Relaxed structures from a DFT study of the Zr vacancy on Si-terminated CrB-type ZrSi(010)

They can include metastable forms and reference structures, such as a clean host or a free molecule. Learned potentials proposed many of the starting structures, and made any amorphous part.

A slab (Si64Zr63), relaxed in r2SCAN with the first 32 atoms held:
127
Lattice="15.0406 0 0 7.5203 15.0758 0 0 0 23" pbc="T T F"
Si 0.94 1.885 6.5
Si 4.7 1.885 6.5
Si 8.46 1.885 6.5
Si 12.22 1.885 6.5
Si 4.7 5.653 6.5
Si 8.46 5.653 6.5
Si 12.22 5.653 6.5
Si 15.981 5.653 6.5
Si 4.7 9.422 6.5
Si 8.46 9.422 6.5
Si 12.22 9.422 6.5
Si 15.981 9.422 6.5
Si 8.46 13.191 6.5
Si 12.22 13.191 6.5
Si 15.981 13.191 6.5
Si 19.741 13.191 6.5
Zr 2.82 0 7.168
Zr 6.58 0 7.168
Zr 10.34 0 7.168
Zr 14.101 0 7.168
Zr 2.82 3.769 7.168
Zr 6.58 3.769 7.168
Zr 10.34 3.769 7.168
Zr 14.101 3.769 7.168
Zr 6.58 7.538 7.168
Zr 10.34 7.538 7.168
Zr 14.101 7.538 7.168
Zr 17.861 7.538 7.168
Zr 6.58 11.307 7.168
Zr 10.34 11.307 7.168
Zr 14.101 11.307 7.168
Zr 17.861 11.307 7.168
Zr 0.943 1.877 9.295
Zr 4.704 1.883 9.296
Zr 8.466 1.879 9.297
Zr 12.226 1.872 9.304
Zr 12.225 5.646 9.302
Zr 15.977 5.646 9.299
Zr 4.704 5.656 9.294
Zr 8.467 5.653 9.299
Zr 8.464 9.43 9.299
Zr 12.216 9.43 9.302
Zr 15.974 9.423 9.299
Zr 19.738 9.42 9.294
Zr 8.458 13.199 9.295
Zr 12.215 13.204 9.304
Zr 15.975 13.197 9.297
Zr 19.737 13.192 9.296
Si 2.823 0.009 9.917
Si 6.581 0.004 9.917
Si 2.824 3.768 9.921
Si 6.587 3.768 9.913
Si 10.348 3.76 9.918
Si 14.105 3.752 9.927
Si 6.585 7.542 9.912
Si 10.344 7.539 9.918
Si 14.097 7.537 9.918
Si 17.856 7.534 9.912
Si 6.576 11.308 9.92
Si 10.336 11.324 9.927
Si 14.093 11.316 9.918
Si 17.854 11.308 9.913
Si 17.86 15.072 9.917
Si 21.618 15.067 9.917
Si 0.94 0 11.486
Si 4.704 0.004 11.537
Si 8.46 0 11.54
Si 4.72 3.78 11.533
Si 8.472 3.766 11.548
Si 15.98 3.758 11.545
Si 4.7 7.538 11.55
Si 8.461 11.318 11.545
Si 15.969 11.31 11.549
Si 19.722 11.296 11.533
Si 19.737 15.071 11.537
Si 12.233 3.744 11.556
Si 8.471 7.545 11.556
Si 12.221 7.538 11.56
Si 15.97 7.531 11.556
Si 12.208 11.332 11.556
Zr 2.857 1.907 12.122
Zr 6.598 1.889 12.142
Zr 10.34 1.871 12.14
Zr 2.821 5.642 12.139
Zr 10.355 5.645 12.132
Zr 14.102 5.637 12.138
Zr 6.594 5.658 12.124
Zr 6.58 9.434 12.139
Zr 10.339 9.439 12.138
Zr 14.086 9.431 12.132
Zr 17.847 9.418 12.124
Zr 14.101 13.204 12.14
Zr 17.844 13.187 12.142
Zr 21.585 13.169 12.121
Zr 14.115 1.848 12.174
Zr 10.325 13.229 12.174
Zr 4.669 0.022 14.298
Zr 8.461 0 14.314
Zr 8.485 3.733 14.332
Zr 12.243 3.728 14.335
Zr 15.993 3.735 14.295
Zr 4.768 3.83 14.292
Zr 4.7 7.538 14.332
Zr 8.481 7.523 14.34
Zr 12.221 7.538 14.341
Zr 15.96 7.552 14.34
Zr 19.674 11.246 14.292
Zr 8.449 11.339 14.295
Zr 12.197 11.349 14.336
Zr 15.956 11.342 14.333
Zr 19.774 15.053 14.297
Si 1.853 0.908 14.444
Si 7.552 14.159 14.446
Si 10.412 1.837 14.877
Si 6.515 1.876 14.894
Si 2.805 5.597 14.881
Si 6.596 5.644 14.854
Si 10.381 5.612 14.861
Si 14.131 5.59 14.864
Si 17.846 9.432 14.854
Si 6.596 9.478 14.881
Si 10.312 9.485 14.864
Si 14.06 9.464 14.862
Si 14.031 13.238 14.877
Si 17.927 13.2 14.894
Si 14.523 1.46 14.951
Si 9.925 13.609 14.953

A slab (Si64Zr63), relaxed in r2SCAN with the first 32 atoms held:
127
Lattice="15.0406 0 0 7.5203 15.0758 0 0 0 23" pbc="T T F"
Si 0.94 1.885 6.5
Si 4.7 1.885 6.5
Si 8.46 1.885 6.5
Si 12.22 1.885 6.5
Si 4.7 5.653 6.5
Si 8.46 5.653 6.5
Si 12.22 5.653 6.5
Si 15.981 5.653 6.5
Si 4.7 9.422 6.5
Si 8.46 9.422 6.5
Si 12.22 9.422 6.5
Si 15.981 9.422 6.5
Si 8.46 13.191 6.5
Si 12.22 13.191 6.5
Si 15.981 13.191 6.5
Si 19.741 13.191 6.5
Zr 2.82 0 7.168
Zr 6.58 0 7.168
Zr 10.34 0 7.168
Zr 14.101 0 7.168
Zr 2.82 3.769 7.168
Zr 6.58 3.769 7.168
Zr 10.34 3.769 7.168
Zr 14.101 3.769 7.168
Zr 6.58 7.538 7.168
Zr 10.34 7.538 7.168
Zr 14.101 7.538 7.168
Zr 17.861 7.538 7.168
Zr 6.58 11.307 7.168
Zr 10.34 11.307 7.168
Zr 14.101 11.307 7.168
Zr 17.861 11.307 7.168
Zr 0.94 1.884 9.33
Zr 4.694 1.877 9.303
Zr 8.46 1.879 9.296
Zr 12.227 1.877 9.303
Zr 15.981 5.645 9.29
Zr 4.705 5.652 9.291
Zr 8.46 5.651 9.291
Zr 12.216 5.652 9.291
Zr 4.701 9.424 9.294
Zr 8.46 9.43 9.294
Zr 12.22 9.424 9.294
Zr 15.981 9.422 9.292
Zr 8.46 13.203 9.308
Zr 12.216 13.203 9.299
Zr 15.981 13.194 9.293
Zr 19.746 13.203 9.299
Si 6.572 -0.001 9.921
Si 10.348 -0.001 9.921
Si 2.827 3.77 9.924
Si 6.581 3.762 9.91
Si 10.34 3.762 9.91
Si 14.093 3.77 9.924
Si 6.583 7.541 9.91
Si 10.338 7.542 9.91
Si 14.1 7.534 9.908
Si 17.861 7.534 9.908
Si 6.578 11.315 9.915
Si 10.343 11.315 9.915
Si 14.1 11.307 9.911
Si 17.861 11.307 9.911
Si 2.811 0.006 9.953
Si 14.11 0.006 9.953
Si 8.46 -0.001 11.536
Si 4.714 3.772 11.526
Si 8.46 3.761 11.53
Si 12.206 3.772 11.526
Si 15.98 3.793 11.501
Si 4.707 7.536 11.542
Si 8.46 7.543 11.544
Si 12.214 7.536 11.542
Si 15.981 7.529 11.54
Si 8.46 11.292 11.541
Si 12.218 11.307 11.548
Si 15.981 11.299 11.547
Si 19.744 11.307 11.548
Si 0.94 0.027 11.645
Si 4.688 0.003 11.564
Si 12.232 0.002 11.564
Zr 6.594 1.883 12.149
Zr 10.327 1.883 12.148
Zr 2.827 5.65 12.137
Zr 14.094 5.65 12.137
Zr 6.591 5.651 12.114
Zr 10.329 5.651 12.114
Zr 6.583 9.421 12.13
Zr 10.338 9.421 12.13
Zr 14.098 9.413 12.122
Zr 17.864 9.413 12.122
Zr 14.101 13.191 12.117
Zr 17.86 13.191 12.117
Zr 2.834 1.93 12.171
Zr 14.085 1.93 12.17
Zr 6.604 13.184 12.178
Zr 10.316 13.184 12.178
Si 0.937 1.319 14.191
Zr 15.981 3.921 14.227
Si 8.462 14.098 14.232
Zr 8.461 0.003 14.313
Zr 8.461 3.747 14.31
Zr 4.777 3.83 14.284
Zr 12.145 3.829 14.284
Zr 4.708 7.533 14.331
Zr 8.461 7.529 14.329
Zr 12.213 7.533 14.331
Zr 15.981 7.519 14.332
Zr 8.46 11.257 14.318
Zr 12.243 11.255 14.333
Zr 15.981 11.29 14.329
Zr 19.719 11.255 14.334
Zr 12.299 15.005 14.313
Zr 19.663 15.005 14.312
Si 6.587 5.64 14.848
Si 10.335 5.64 14.848
Si 14.118 13.175 14.846
Si 17.843 13.175 14.847
Si 6.523 1.882 14.905
Si 10.399 1.882 14.905
Si 2.85 5.623 14.9
Si 14.071 5.623 14.899
Si 6.576 9.382 14.864
Si 10.345 9.383 14.864
Si 14.114 9.39 14.86
Si 17.847 9.39 14.86
Si 10.456 13.136 14.973
Si 21.506 13.136 14.972

A slab (Si64Zr63), relaxed in r2SCAN with the first 32 atoms held:
127
Lattice="15.0406 0 0 7.5203 15.0758 0 0 0 23" pbc="T T F"
Si 0.94 1.885 6.5
Si 4.7 1.885 6.5
Si 8.46 1.885 6.5
Si 12.22 1.885 6.5
Si 4.7 5.653 6.5
Si 8.46 5.653 6.5
Si 12.22 5.653 6.5
Si 15.981 5.653 6.5
Si 4.7 9.422 6.5
Si 8.46 9.422 6.5
Si 12.22 9.422 6.5
Si 15.981 9.422 6.5
Si 8.46 13.191 6.5
Si 12.22 13.191 6.5
Si 15.981 13.191 6.5
Si 19.741 13.191 6.5
Zr 2.82 0 7.168
Zr 6.58 0 7.168
Zr 10.34 0 7.168
Zr 14.101 0 7.168
Zr 2.82 3.769 7.168
Zr 6.58 3.769 7.168
Zr 10.34 3.769 7.168
Zr 14.101 3.769 7.168
Zr 6.58 7.538 7.168
Zr 10.34 7.538 7.168
Zr 14.101 7.538 7.168
Zr 17.861 7.538 7.168
Zr 6.58 11.307 7.168
Zr 10.34 11.307 7.168
Zr 14.101 11.307 7.168
Zr 17.861 11.307 7.168
Zr 0.943 1.869 9.322
Zr 4.706 1.882 9.293
Zr 8.463 1.886 9.288
Zr 12.221 1.878 9.301
Zr 12.221 5.645 9.297
Zr 15.978 5.639 9.297
Zr 4.701 5.651 9.29
Zr 8.464 5.658 9.294
Zr 8.458 9.437 9.297
Zr 12.222 9.425 9.29
Zr 15.985 9.418 9.294
Zr 19.741 9.431 9.297
Zr 8.464 13.207 9.322
Zr 12.226 13.194 9.293
Zr 15.983 13.19 9.288
Zr 19.741 13.198 9.301
Si 2.827 0 9.938
Si 6.591 0 9.902
Si 10.335 0 9.912
Si 14.088 0 9.934
Si 14.105 3.75 9.932
Si 2.819 3.761 9.93
Si 6.585 3.77 9.907
Si 10.341 3.767 9.915
Si 6.579 7.545 9.907
Si 10.34 7.546 9.908
Si 14.099 7.531 9.907
Si 17.86 7.53 9.908
Si 6.585 11.327 9.932
Si 10.339 11.315 9.93
Si 14.105 11.306 9.907
Si 17.861 11.309 9.915
Si 4.732 0 11.49
Si 8.462 0 11.527
Si 12.2 0 11.539
Si 4.719 3.78 11.518
Si 8.461 3.777 11.54
Si 12.217 3.756 11.549
Si 4.688 7.534 11.545
Si 12.209 7.542 11.545
Si 15.977 7.523 11.543
Si 8.457 7.553 11.543
Si 12.24 11.296 11.518
Si 15.982 11.299 11.54
Si 19.737 11.32 11.549
Si 0.965 0 11.572
Si 15.964 3.743 11.565
Si 8.444 11.333 11.565
Zr 2.872 1.911 12.145
Zr 6.598 1.888 12.135
Zr 10.326 1.883 12.136
Zr 14.086 5.647 12.122
Zr 17.848 5.634 12.144
Zr 6.581 5.665 12.111
Zr 10.333 5.662 12.129
Zr 6.565 9.429 12.122
Zr 10.328 9.442 12.144
Zr 14.101 9.411 12.112
Zr 17.854 9.415 12.129
Zr 10.392 13.165 12.145
Zr 14.119 13.189 12.134
Zr 17.846 13.193 12.136
Zr 14.079 1.847 12.22
Zr 21.6 13.229 12.22
Si 2.054 0 13.937
Zr 4.8 0 14.208
Zr 8.428 0 14.321
Zr 12.092 0 14.31
Zr 4.759 3.84 14.27
Zr 8.435 3.781 14.325
Zr 12.121 3.801 14.329
Zr 15.894 3.831 14.304
Zr 4.667 7.541 14.332
Zr 12.187 7.536 14.332
Zr 15.956 7.514 14.326
Zr 8.435 7.562 14.326
Zr 8.374 11.245 14.304
Zr 12.28 11.236 14.27
Zr 15.956 11.295 14.325
Zr 19.641 11.276 14.329
Si 14.882 0 14.508
Si 6.554 5.673 14.843
Si 14.06 5.664 14.846
Si 6.54 9.413 14.846
Si 14.075 9.403 14.843
Si 6.501 1.9 14.891
Si 10.254 1.899 14.878
Si 2.803 5.589 14.892
Si 10.281 5.684 14.87
Si 17.802 9.393 14.87
Si 10.323 9.488 14.892
Si 14.022 13.176 14.891
Si 17.775 13.178 14.878
Si 13.976 2.038 15.029
Si 21.497 13.038 15.03

A slab (Si64Zr63), relaxed in r2SCAN with the first 32 atoms held:
127
Lattice="15.0406 0 0 7.5203 15.0758 0 0 0 23" pbc="T T F"
Si 0.94 1.885 6.5
Si 4.7 1.885 6.5
Si 8.46 1.885 6.5
Si 12.22 1.885 6.5
Si 4.7 5.653 6.5
Si 8.46 5.653 6.5
Si 12.22 5.653 6.5
Si 15.981 5.653 6.5
Si 4.7 9.422 6.5
Si 8.46 9.422 6.5
Si 12.22 9.422 6.5
Si 15.981 9.422 6.5
Si 8.46 13.191 6.5
Si 12.22 13.191 6.5
Si 15.981 13.191 6.5
Si 19.741 13.191 6.5
Zr 2.82 0 7.168
Zr 6.58 0 7.168
Zr 10.34 0 7.168
Zr 14.101 0 7.168
Zr 2.82 3.769 7.168
Zr 6.58 3.769 7.168
Zr 10.34 3.769 7.168
Zr 14.101 3.769 7.168
Zr 6.58 7.538 7.168
Zr 10.34 7.538 7.168
Zr 14.101 7.538 7.168
Zr 17.861 7.538 7.168
Zr 6.58 11.307 7.168
Zr 10.34 11.307 7.168
Zr 14.101 11.307 7.168
Zr 17.861 11.307 7.168
Zr 4.695 1.898 9.301
Zr 8.47 1.88 9.294
Zr 12.228 1.873 9.311
Zr 15.975 1.896 9.317
Zr 12.219 5.642 9.303
Zr 15.97 5.643 9.296
Zr 4.71 5.659 9.285
Zr 8.471 5.652 9.289
Zr 4.696 9.411 9.287
Zr 8.468 9.429 9.293
Zr 12.214 9.426 9.299
Zr 15.97 9.409 9.293
Zr 8.451 13.207 9.303
Zr 12.209 13.208 9.297
Zr 15.975 13.191 9.291
Zr 19.739 13.196 9.291
Si 2.81 0.02 9.927
Si 6.58 0.007 9.909
Si 14.103 -0.002 9.949
Si 2.822 3.796 9.922
Si 6.596 3.772 9.905
Si 10.347 3.759 9.913
Si 14.098 3.755 9.942
Si 6.588 7.538 9.908
Si 10.345 7.54 9.915
Si 14.095 7.524 9.929
Si 17.852 7.524 9.926
Si 6.575 11.304 9.905
Si 10.337 11.327 9.923
Si 14.088 11.31 9.913
Si 17.851 11.295 9.9
Si 17.864 15.071 9.919
Si 4.703 0.017 11.521
Si 12.218 3.74 11.538
Si 4.752 3.802 11.498
Si 8.48 3.767 11.53
Si 15.982 3.775 11.527
Si 4.704 7.528 11.53
Si 8.474 7.549 11.539
Si 8.456 11.31 11.541
Si 15.965 11.293 11.537
Si 19.716 11.275 11.526
Si 15.985 15.067 11.536
Si 0.957 0.041 11.585
Si 12.213 7.536 11.557
Si 15.956 7.51 11.557
Si 12.195 11.34 11.563
Si 19.742 15.073 11.556
Zr 6.619 1.894 12.125
Zr 2.882 1.972 12.126
Zr 10.344 5.645 12.129
Zr 6.62 5.663 12.134
Zr 6.577 9.421 12.116
Zr 14.075 9.428 12.125
Zr 17.834 9.392 12.142
Zr 14.097 13.198 12.121
Zr 17.849 13.172 12.11
Zr 21.59 13.154 12.119
Zr 10.336 1.867 12.153
Zr 14.087 5.62 12.178
Zr 2.842 5.652 12.155
Zr 10.33 9.444 12.151
Zr 10.297 13.25 12.205
Zr 14.126 1.868 12.277
Si 8.033 14.335 14.059
Si 14.958 3.589 14.228
Zr 4.818 0.013 14.289
Zr 4.828 3.678 14.26
Zr 8.477 3.757 14.31
Zr 12.145 3.825 14.309
Zr 8.462 7.538 14.323
Zr 12.17 7.549 14.346
Zr 4.761 7.573 14.293
Zr 15.875 7.559 14.292
Zr 19.667 11.214 14.299
Zr 8.412 11.334 14.308
Zr 15.961 11.285 14.312
Zr 12.172 11.368 14.348
Zr 19.679 14.978 14.31
Zr 16.003 15.069 14.318
Si 2.228 4.111 14.376
Zr 1.818 1.431 14.808
Si 6.567 9.394 14.837
Si 14.045 9.446 14.844
Si 17.834 13.159 14.833
Si 6.612 1.864 14.907
Si 10.414 1.865 14.908
Si 6.536 5.635 14.877
Si 10.31 5.658 14.865
Si 17.813 9.305 14.894
Si 10.307 9.47 14.887
Si 14.097 13.191 14.861
Si 10.188 13.621 14.947
Si 14.054 5.641 14.992
Si 21.422 13.052 15.014

A slab (Si64Zr63), relaxed in r2SCAN with the first 32 atoms held:
127
Lattice="15.0406 0 0 7.5203 15.0758 0 0 0 23" pbc="T T F"
Si 0.94 1.885 6.5
Si 4.7 1.885 6.5
Si 8.46 1.885 6.5
Si 12.22 1.885 6.5
Si 4.7 5.653 6.5
Si 8.46 5.653 6.5
Si 12.22 5.653 6.5
Si 15.981 5.653 6.5
Si 4.7 9.422 6.5
Si 8.46 9.422 6.5
Si 12.22 9.422 6.5
Si 15.981 9.422 6.5
Si 8.46 13.191 6.5
Si 12.22 13.191 6.5
Si 15.981 13.191 6.5
Si 19.741 13.191 6.5
Zr 2.82 0 7.168
Zr 6.58 0 7.168
Zr 10.34 0 7.168
Zr 14.101 0 7.168
Zr 2.82 3.769 7.168
Zr 6.58 3.769 7.168
Zr 10.34 3.769 7.168
Zr 14.101 3.769 7.168
Zr 6.58 7.538 7.168
Zr 10.34 7.538 7.168
Zr 14.101 7.538 7.168
Zr 17.861 7.538 7.168
Zr 6.58 11.307 7.168
Zr 10.34 11.307 7.168
Zr 14.101 11.307 7.168
Zr 17.861 11.307 7.168
Zr 0.949 1.868 9.289
Zr 4.706 1.882 9.297
Zr 8.467 1.876 9.297
Zr 12.228 1.869 9.3
Zr 4.698 5.648 9.288
Zr 8.472 5.649 9.296
Zr 12.224 5.641 9.298
Zr 15.975 5.647 9.291
Zr 8.469 9.433 9.3
Zr 12.212 9.443 9.304
Zr 15.971 9.428 9.299
Zr 19.738 9.423 9.289
Zr 8.461 13.205 9.311
Zr 12.221 13.208 9.304
Zr 15.967 13.204 9.301
Zr 19.731 13.19 9.292
Si 2.831 0.004 9.922
Si 6.577 0.009 9.93
Si 14.107 3.745 9.921
Si 2.822 3.765 9.916
Si 6.595 3.766 9.919
Si 10.35 3.754 9.919
Si 6.585 7.534 9.908
Si 10.347 7.541 9.915
Si 14.093 7.539 9.912
Si 17.855 7.538 9.906
Si 6.579 11.306 9.915
Si 10.333 11.335 9.947
Si 14.09 11.325 9.926
Si 17.847 11.31 9.91
Si 17.853 15.072 9.921
Si 21.62 15.062 9.92
Si 0.963 0.013 11.51
Si 4.694 0.004 11.522
Si 4.724 3.807 11.503
Si 8.482 3.759 11.539
Si 15.986 3.762 11.52
Si 4.699 7.531 11.539
Si 15.967 7.534 11.543
Si 19.719 11.284 11.532
Si 19.741 15.072 11.527
Si 8.445 0 11.553
Si 12.243 3.735 11.553
Si 8.473 7.534 11.552
Si 12.217 7.542 11.552
Si 8.452 11.315 11.559
Si 12.193 11.324 11.552
Si 15.957 11.324 11.556
Zr 2.891 1.925 12.149
Zr 6.6 5.647 12.139
Zr 10.364 5.633 12.123
Zr 14.1 5.644 12.126
Zr 2.822 5.658 12.124
Zr 6.576 9.411 12.113
Zr 14.083 9.429 12.127
Zr 17.841 9.414 12.124
Zr 17.859 13.198 12.12
Zr 21.575 13.163 12.118
Zr 14.128 1.838 12.197
Zr 6.604 1.909 12.152
Zr 10.365 1.863 12.162
Zr 10.331 9.432 12.164
Zr 14.045 13.223 12.194
Zr 10.292 13.251 12.295
Si 7.804 14.615 14.025
Zr 4.617 3.858 14.25
Si 5.045 1.243 14.316
Zr 12.279 3.681 14.328
Zr 8.546 3.791 14.29
Zr 15.994 3.868 14.28
Zr 4.705 7.531 14.325
Zr 8.484 7.502 14.34
Zr 12.204 7.521 14.333
Zr 15.957 7.533 14.327
Zr 12.28 11.246 14.314
Zr 8.363 11.26 14.307
Zr 19.672 11.255 14.299
Si 11.979 14.01 14.299
Zr 16.002 15.039 14.304
Zr 19.773 15.038 14.299
Zr 15.963 11.29 14.355
Si 10.385 5.591 14.85
Si 6.584 9.389 14.831
Si 17.825 13.196 14.846
Zr 2.389 0.908 14.897
Si 14.568 1.685 14.933
Si 10.323 1.846 14.927
Si 6.585 5.581 14.877
Si 14.089 5.622 14.867
Si 17.851 5.66 14.897
Si 14.087 9.389 14.855
Si 17.826 9.387 14.865
Si 10.325 9.475 14.91
Si 21.501 13.025 15.015
Si 14.093 13.186 15.003

A slab (Si64Zr63), relaxed in r2SCAN with the first 32 atoms held:
127
Lattice="15.0406 0 0 7.5203 15.0758 0 0 0 23" pbc="T T F"
Si 0.94 1.885 6.5
Si 4.7 1.885 6.5
Si 8.46 1.885 6.5
Si 12.22 1.885 6.5
Si 4.7 5.653 6.5
Si 8.46 5.653 6.5
Si 12.22 5.653 6.5
Si 15.981 5.653 6.5
Si 4.7 9.422 6.5
Si 8.46 9.422 6.5
Si 12.22 9.422 6.5
Si 15.981 9.422 6.5
Si 8.46 13.191 6.5
Si 12.22 13.191 6.5
Si 15.981 13.191 6.5
Si 19.741 13.191 6.5
Zr 2.82 0 7.168
Zr 6.58 0 7.168
Zr 10.34 0 7.168
Zr 14.101 0 7.168
Zr 2.82 3.769 7.168
Zr 6.58 3.769 7.168
Zr 10.34 3.769 7.168
Zr 14.101 3.769 7.168
Zr 6.58 7.538 7.168
Zr 10.34 7.538 7.168
Zr 14.101 7.538 7.168
Zr 17.861 7.538 7.168
Zr 6.58 11.307 7.168
Zr 10.34 11.307 7.168
Zr 14.101 11.307 7.168
Zr 17.861 11.307 7.168
Zr 0.94 1.873 9.309
Zr 4.707 1.882 9.298
Zr 8.46 1.88 9.293
Zr 12.214 1.882 9.298
Zr 4.702 5.65 9.292
Zr 12.218 5.65 9.292
Zr 15.981 5.642 9.293
Zr 8.46 5.658 9.291
Zr 4.705 9.426 9.303
Zr 8.46 9.431 9.302
Zr 12.215 9.426 9.303
Zr 15.981 9.419 9.297
Zr 8.46 13.211 9.293
Zr 12.224 13.199 9.301
Zr 15.981 13.189 9.292
Zr 19.738 13.199 9.301
Si 2.826 0.009 9.932
Si 6.587 -0.001 9.911
Si 10.334 -0.001 9.911
Si 14.095 0.009 9.933
Si 2.82 3.758 9.923
Si 6.583 3.767 9.911
Si 10.337 3.767 9.911
Si 14.101 3.757 9.923
Si 6.581 7.541 9.913
Si 10.34 7.541 9.913
Si 14.098 7.531 9.912
Si 17.863 7.532 9.912
Si 6.588 11.324 9.931
Si 10.333 11.324 9.931
Si 14.098 11.305 9.915
Si 17.863 11.305 9.915
Si 0.94 0.036 11.537
Si 4.728 0 11.522
Si 12.193 0 11.522
Si 15.981 3.738 11.533
Si 4.72 3.769 11.528
Si 8.46 3.772 11.532
Si 12.201 3.769 11.528
Si 15.981 7.527 11.547
Si 15.981 11.29 11.545
Si 15.981 15.072 11.537
Si 4.701 7.529 11.55
Si 8.46 7.544 11.55
Si 12.22 7.529 11.55
Si 8.46 11.331 11.582
Si 12.209 11.316 11.562
Si 19.752 11.317 11.562
Zr 6.605 1.889 12.146
Zr 10.316 1.889 12.146
Zr 2.811 5.626 12.137
Zr 14.109 5.625 12.137
Zr 6.586 5.652 12.121
Zr 10.334 5.652 12.121
Zr 6.584 9.424 12.136
Zr 10.337 9.424 12.136
Zr 14.095 9.413 12.127
Zr 17.867 9.413 12.127
Zr 14.11 13.182 12.124
Zr 17.851 13.182 12.124
Zr 2.872 1.897 12.15
Zr 14.049 1.897 12.15
Zr 10.331 13.24 12.172
Zr 21.63 13.24 12.173
Zr 15.98 3.745 14.228
Si 2.105 0.346 14.267
Si 14.812 0.346 14.268
Zr 8.46 3.744 14.311
Zr 4.777 3.806 14.285
Zr 12.143 3.806 14.285
Zr 4.682 7.503 14.336
Zr 8.46 7.517 14.332
Zr 12.238 7.503 14.336
Zr 15.98 7.51 14.338
Zr 15.98 11.268 14.324
Zr 12.321 14.98 14.303
Zr 19.639 14.98 14.303
Zr 15.98 15.071 14.325
Zr 8.46 11.244 14.352
Zr 12.22 11.312 14.356
Zr 19.741 11.312 14.356
Si 6.532 1.868 14.895
Si 10.387 1.868 14.896
Si 2.785 5.542 14.877
Si 14.135 5.543 14.877
Si 6.577 5.635 14.855
Si 10.342 5.635 14.855
Si 6.558 9.392 14.871
Si 10.362 9.393 14.871
Si 14.095 9.4 14.861
Si 17.866 9.4 14.861
Si 6.635 13.22 14.934
Si 10.285 13.22 14.934
Si 14.138 13.152 14.868
Si 17.822 13.151 14.869

A slab (Si64Zr63), relaxed in r2SCAN with the first 32 atoms held:
127
Lattice="15.0406 0 0 7.5203 15.0758 0 0 0 23" pbc="T T F"
Si 0.94 1.885 6.5
Si 4.7 1.885 6.5
Si 8.46 1.885 6.5
Si 12.22 1.885 6.5
Si 4.7 5.653 6.5
Si 8.46 5.653 6.5
Si 12.22 5.653 6.5
Si 15.981 5.653 6.5
Si 4.7 9.422 6.5
Si 8.46 9.422 6.5
Si 12.22 9.422 6.5
Si 15.981 9.422 6.5
Si 8.46 13.191 6.5
Si 12.22 13.191 6.5
Si 15.981 13.191 6.5
Si 19.741 13.191 6.5
Zr 2.82 0 7.168
Zr 6.58 0 7.168
Zr 10.34 0 7.168
Zr 14.101 0 7.168
Zr 2.82 3.769 7.168
Zr 6.58 3.769 7.168
Zr 10.34 3.769 7.168
Zr 14.101 3.769 7.168
Zr 6.58 7.538 7.168
Zr 10.34 7.538 7.168
Zr 14.101 7.538 7.168
Zr 17.861 7.538 7.168
Zr 6.58 11.307 7.168
Zr 10.34 11.307 7.168
Zr 14.101 11.307 7.168
Zr 17.861 11.307 7.168
Zr 0.935 1.872 9.317
Zr 4.695 1.871 9.301
Zr 8.47 1.889 9.294
Zr 12.228 1.897 9.311
Zr 4.689 5.637 9.297
Zr 12.219 5.649 9.291
Zr 15.972 5.639 9.303
Zr 8.454 5.655 9.291
Zr 8.45 9.436 9.293
Zr 12.216 9.434 9.287
Zr 15.989 9.416 9.293
Zr 19.735 9.419 9.299
Zr 8.45 13.202 9.296
Zr 12.23 13.186 9.285
Zr 15.992 13.192 9.289
Zr 19.739 13.203 9.302
Si 10.347 0.01 9.913
Si 14.098 0.014 9.942
Si 2.809 3.749 9.927
Si 6.58 3.762 9.908
Si 10.344 3.774 9.919
Si 14.104 3.771 9.95
Si 6.568 7.535 9.913
Si 14.096 7.542 9.905
Si 17.858 7.518 9.923
Si 10.331 7.551 9.9
Si 6.575 11.321 9.929
Si 10.332 11.322 9.926
Si 14.108 11.307 9.908
Si 17.865 11.305 9.915
Si 10.343 15.049 9.923
Si 14.117 15.073 9.904
Si 8.481 0.002 11.53
Si 12.218 0.028 11.537
Si 4.703 3.753 11.521
Si 8.466 3.778 11.536
Si 15.976 7.535 11.541
Si 8.445 7.552 11.537
Si 12.197 7.57 11.526
Si 12.225 11.317 11.53
Si 15.994 11.296 11.539
Si 12.273 15.042 11.498
Si 8.462 15.069 11.527
Si 15.998 3.727 11.59
Si 12.222 3.772 11.557
Si 4.675 7.505 11.563
Si 8.437 11.335 11.557
Si 19.733 11.309 11.556
Zr 2.883 1.796 12.125
Zr 6.62 1.875 12.125
Zr 6.577 5.647 12.121
Zr 10.329 5.674 12.109
Zr 14.07 5.691 12.12
Zr 6.556 9.417 12.125
Zr 14.098 9.424 12.116
Zr 10.314 9.453 12.142
Zr 14.141 13.182 12.134
Zr 17.864 13.199 12.129
Zr 10.336 1.902 12.153
Zr 17.817 5.595 12.206
Zr 17.851 9.402 12.151
Zr 10.363 13.193 12.155
Zr 21.607 13.225 12.177
Zr 14.125 1.899 12.274
Si 15.558 4.519 14.064
Si 14.96 0.178 14.223
Zr 8.478 0.012 14.31
Zr 4.83 0.09 14.26
Zr 4.82 3.756 14.29
Zr 8.484 3.776 14.317
Zr 12.159 3.868 14.31
Zr 4.653 7.477 14.349
Zr 15.933 7.512 14.309
Zr 8.442 7.56 14.312
Zr 12.146 7.632 14.299
Zr 8.355 11.288 14.292
Zr 12.282 11.273 14.293
Zr 15.984 11.307 14.323
Zr 19.691 11.297 14.345
Zr 19.666 15.02 14.309
Si 9.752 14.738 14.376
Zr 1.816 2.341 14.803
Si 10.314 5.687 14.832
Si 6.527 9.4 14.845
Si 14.088 9.452 14.838
Si 6.613 1.905 14.908
Si 10.415 1.904 14.908
Si 2.673 5.229 14.948
Si 6.578 5.654 14.861
Si 17.829 9.376 14.887
Si 10.293 9.542 14.894
Si 14.059 13.21 14.877
Si 17.831 13.187 14.865
Si 13.9 5.795 15.015
Si 21.573 13.205 14.992
